GeBiTe2Se (C2)

GeBiTe2Se was derived from GeBiTe3 (P-31m; itself a constructed crystal) by replacing 33.3% of the Te by Se in an ordered pattern.

The geometry is from r2SCAN+D3(BJ) (our DFT code, 500 eV cutoff) under symmetry constraints. Single-point runs followed with G0W0@r2SCAN (VASP). Values from rVV10 (our DFT code) follow a separate relaxation.

Computing times, on virtual CPUs of a shared AMD EPYC server
Method | k-points | One run
r2SCAN+D3(BJ) (our DFT code) | 4×4×4 | 96 s on 1 CPU
rVV10 (our DFT code) | 4×4×4 | 81 s on 1 CPU
r2SCAN+rVV10 (VASP) | 4×4×4 | not given
HSE06+D3(BJ) (VASP) | 2×2×2 | not given
Hartree-Fock+SOC (our DFT code) | 2×2×2 | 4.1 min on 4 CPUs
G0W0@r2SCAN (VASP) | 2×2×2 | not given
evGW0@r2SCAN (VASP) | 2×2×2 | not given
One run is the wall time to compute the 10-atom cell from scratch, at fixed geometry with those k-points, plus any analysis of its bands, orbitals and charges, which differs between methods.

The G0W0@r2SCAN gap is rough, as its basis and k-mesh aren't fully converged. Spin-orbit coupling is left out of the properties listed below, though the crystal holds Bi and Te.

The crystal is monoclinic (C2). Its primitive cell in POSCAR format:
GeBiTe2Se
1.0
7.2098 0 0.0144
-3.6049 6.1919 -0.0072
0.0138 0 7.2411
Ge Te Se Bi
2 4 2 2
Direct
0.9885 0.9919 0.1658
0.0034 0.9919 0.8342
0.3312 0.9982 0.2814
0.667 0.9982 0.7186
0.995 0.3343 0.2861
0.3393 0.3343 0.7139
0.0045 0.6712 0.7504
0.6667 0.6712 0.2496
0.3337 0.6675 0
0.6706 0.3411 0

At 0 K, r2SCAN+D3(BJ) finds no imaginary vibration at the zone centre. Its r2SCAN+D3(BJ) energy of mixing from GeBiTe3 and GeBiSe3 in the P-31m structure is +7 meV/atom.

Method | Band gap (eV) | Formation energy (eV/atom) | Volume per atom (Å³) | Bulk modulus (GPa)
r2SCAN+D3(BJ) | 0.54 | −0.245 | 32.33 | n/a
G0W0@r2SCAN | 0.88 | n/a | n/a | n/a
rVV10 | 0.00 | −0.193 | 33.06 | 26

In r2SCAN+D3(BJ) the gap is direct; the valence edge is mainly Te p. The self-consistent evGW0@r2SCAN in the program VASP gives a band gap of 0.92 eV. Hartree-Fock typically makes a semiconductor's gap 5.9 eV too wide. Hartree-Fock+SOC in our DFT code disagrees on the band gap, giving 4.33 eV.